Relaxed surfaces of PtCuZn2 (I4/mmm)

Miller indices refer to the conventional cell with roughly a = 3.8 Å, c = 7.3 Å. A slab's termination, or an adsorbate's site, needn't be the most stable one. Unless it was free, the lattice is the bulk crystal's, which may come from another functional.

A (112) slab (7 Cu, 7 Pt and 14 Zn atoms), relaxed in r2SCAN+rVV10:
28
Lattice="4.5473 0 0 0 5.3687 0 0 0 27.2203" pbc="T T F"
Zn 2.402 1.319 7.002
Zn 2.402 4.049 7.002
Pt 0.135 0 7.216
Cu 0.152 2.684 7.177
Cu 2.983 0 9.282
Zn 0.736 1.352 9.301
Pt 2.994 2.684 9.256
Zn 0.736 4.017 9.301
Pt 1.371 0 11.45
Zn 3.653 1.346 11.432
Zn 3.653 4.023 11.432
Cu 1.395 2.684 11.453
Cu 4.341 0 13.61
Zn 2.067 1.34 13.61
Pt 4.341 2.684 13.61
Zn 2.067 4.029 13.61
Pt 2.763 0 15.771
Zn 0.481 1.346 15.788
Cu 2.739 2.684 15.767
Zn 0.481 4.023 15.788
Cu 1.152 0 17.938
Zn 3.398 1.352 17.919
Zn 3.398 4.017 17.919
Pt 1.14 2.684 17.964
Pt 3.999 0 20.005
Cu 3.982 2.684 20.043
Zn 1.732 1.319 20.218
Zn 1.732 4.049 20.218

A (101) slab (10 Cu, 10 Pt and 20 Zn atoms), relaxed in r2SCAN+rVV10:
40
Lattice="4.5473 0 0 -1.3781 6.8994 0 0 0 31.0801" pbc="T T F"
Cu 1.698 5.487 7.415
Zn 2.345 3.094 7.946
Zn -0.624 6.576 7.895
Pt 2.979 0.736 8.791
Pt 0.006 4.163 8.791
Zn 0.695 1.77 9.518
Zn 2.316 5.202 9.704
Cu 2.991 2.793 10.511
Cu 0.009 6.274 10.517
Zn 3.65 0.427 11.308
Zn 0.677 3.854 11.298
Pt 1.361 1.47 12.153
Pt 2.949 4.909 12.184
Zn 3.644 2.503 13.019
Zn 0.682 5.956 13.015
Cu 4.334 0.1 13.848
Cu 1.364 3.549 13.85
Zn 2.065 1.143 14.693
Zn -0.899 4.588 14.705
Pt -0.207 2.184 15.54
Pt 1.378 5.633 15.54
Zn 2.069 3.225 16.387
Zn -0.893 6.678 16.376
Cu 2.77 0.818 17.23
Cu -0.2 4.267 17.232
Zn 0.49 1.864 18.061
Zn 2.074 5.311 18.065
Pt 2.773 2.897 18.927
Pt -0.193 6.358 18.896
Zn 3.457 0.513 19.782
Zn 0.484 3.94 19.772
Cu 1.143 1.574 20.57
Cu 2.747 4.993 20.563
Zn 0.44 6.065 21.376
Zn 3.439 2.597 21.562
Pt 4.128 0.204 22.289
Pt 1.155 3.631 22.289
Zn 1.79 1.274 23.134
Zn 3.38 4.691 23.185
Cu 1.059 5.78 23.665

A (213) slab (16 Cu, 16 Pt and 32 Zn atoms), relaxed in r2SCAN+rVV10:
64
Lattice="4.5473 0 0 -1.3781 16.6788 0 0 0 25.379" pbc="T T F"
Cu 1.721 16.27 7.373
Zn 0.8 0.805 7.467
Zn 2.432 9.118 7.586
Pt 3.075 2.067 7.967
Pt 0.151 10.388 7.969
Zn 2.403 11.668 8.049
Zn 0.786 3.359 8.07
Cu 0.116 12.95 8.515
Cu 3.058 4.621 8.571
Zn 0.748 5.904 8.718
Zn 2.357 14.211 8.677
Pt 0.017 15.512 9.114
Pt 2.999 7.172 9.199
Zn 0.717 8.412 9.474
Zn 3.717 0.136 9.631
Cu 1.398 1.46 9.95
Cu 3.022 9.789 9.956
Zn 3.684 2.774 10.322
Zn 0.73 11.114 10.3
Pt 1.391 4.05 10.617
Pt 2.974 12.403 10.577
Zn 0.717 13.717 10.891
Zn 3.678 5.363 10.96
Cu 1.383 6.639 11.3
Cu 2.994 14.977 11.283
Zn 3.671 7.936 11.633
Zn 0.674 16.275 11.605
Pt 4.334 0.886 12.03
Pt 1.395 9.222 11.962
Zn 2.053 2.19 12.378
Zn 3.668 10.537 12.351
Cu -0.219 3.492 12.705
Cu 1.391 11.838 12.674
Zn 2.051 4.793 13.028
Zn -0.882 13.14 13.001
Pt 1.385 14.444 13.349
Pt -0.223 6.108 13.417
Zn 2.048 7.395 13.746
Zn -0.881 15.734 13.774
Cu 2.725 0.353 14.095
Cu -0.212 8.691 14.079
Zn 2.041 9.967 14.419
Zn 0.454 1.614 14.488
Pt 2.744 2.927 14.802
Pt -0.219 11.281 14.762
Zn 0.441 4.217 15.079
Zn 2.035 12.557 15.057
Cu 2.697 5.542 15.423
Cu -0.227 13.87 15.429
Zn 2.002 15.194 15.748
Zn 0.454 6.919 15.905
Pt 2.72 8.158 16.18
Pt -0.224 16.497 16.265
Zn 3.362 1.119 16.702
Zn 0.424 9.427 16.661
Cu 2.661 10.709 16.808
Cu 1.055 2.38 16.864
Zn 3.316 3.663 17.33
Zn 0.385 11.971 17.309
Pt 1.021 4.942 17.41
Pt 2.644 13.264 17.412
Zn 3.287 6.212 17.793
Zn 0.371 14.525 17.912
Cu 2.62 15.739 18.006

A (111) slab (18 Cu, 18 Pt and 36 Zn atoms), relaxed in r2SCAN+rVV10:
72
Lattice="5.3687 0 0 0 15.6325 0 0 0 25.5648" pbc="T T F"
Zn 1.336 5.537 7.231
Zn 4.033 5.537 7.231
Cu 2.684 11.15 7.814
Cu 0 3.462 7.861
Pt 2.684 3.508 7.923
Pt 0 11.123 7.889
Zn 1.344 1.316 8.239
Zn 4.024 1.316 8.239
Zn 1.359 9.024 8.224
Zn 4.009 9.024 8.224
Pt 0 6.95 8.924
Cu 2.684 6.947 8.972
Cu 0 14.889 8.984
Pt 2.684 14.895 9.03
Zn 1.354 12.687 9.367
Zn 4.015 12.687 9.367
Zn 1.328 4.76 9.756
Zn 4.041 4.76 9.756
Pt 0 2.544 10.324
Cu 2.684 2.527 10.322
Cu 0 10.38 10.303
Pt 2.684 10.37 10.264
Zn 1.331 0.353 10.902
Zn 4.038 0.353 10.902
Zn 1.34 8.191 10.861
Zn 4.029 8.191 10.861
Pt 0 13.74 11.432
Cu 2.684 13.714 11.433
Cu 0 6.041 11.573
Pt 2.684 6.027 11.569
Zn 1.341 11.593 12.101
Zn 4.027 11.593 12.101
Zn 1.342 3.832 12.222
Zn 4.027 3.832 12.222
Cu 0 1.603 12.782
Pt 2.684 1.603 12.782
Pt 0 9.42 12.782
Cu 2.684 9.42 12.782
Zn 1.342 15.008 13.343
Zn 4.027 15.008 13.343
Zn 1.341 7.246 13.464
Zn 4.027 7.246 13.464
Cu 0 12.798 13.992
Pt 2.684 12.812 13.996
Pt 0 5.099 14.133
Cu 2.684 5.125 14.131
Zn 1.331 2.854 14.662
Zn 4.038 2.854 14.662
Zn 1.34 10.649 14.704
Zn 4.029 10.649 14.704
Pt 0 0.663 15.241
Cu 2.684 0.68 15.242
Cu 0 8.46 15.261
Pt 2.684 8.469 15.301
Zn 1.328 14.079 15.809
Zn 4.041 14.079 15.809
Zn 1.354 6.153 16.197
Zn 4.015 6.153 16.197
Pt 2.684 3.944 16.534
Cu 0 3.95 16.581
Pt 0 11.889 16.64
Cu 2.684 11.893 16.593
Zn 1.344 1.891 17.325
Zn 4.024 1.891 17.325
Zn 1.359 9.816 17.341
Zn 4.009 9.816 17.341
Pt 2.684 15.331 17.642
Pt 0 7.716 17.676
Cu 0 15.377 17.703
Cu 2.684 7.689 17.751
Zn 1.336 13.302 18.333
Zn 4.033 13.302 18.333
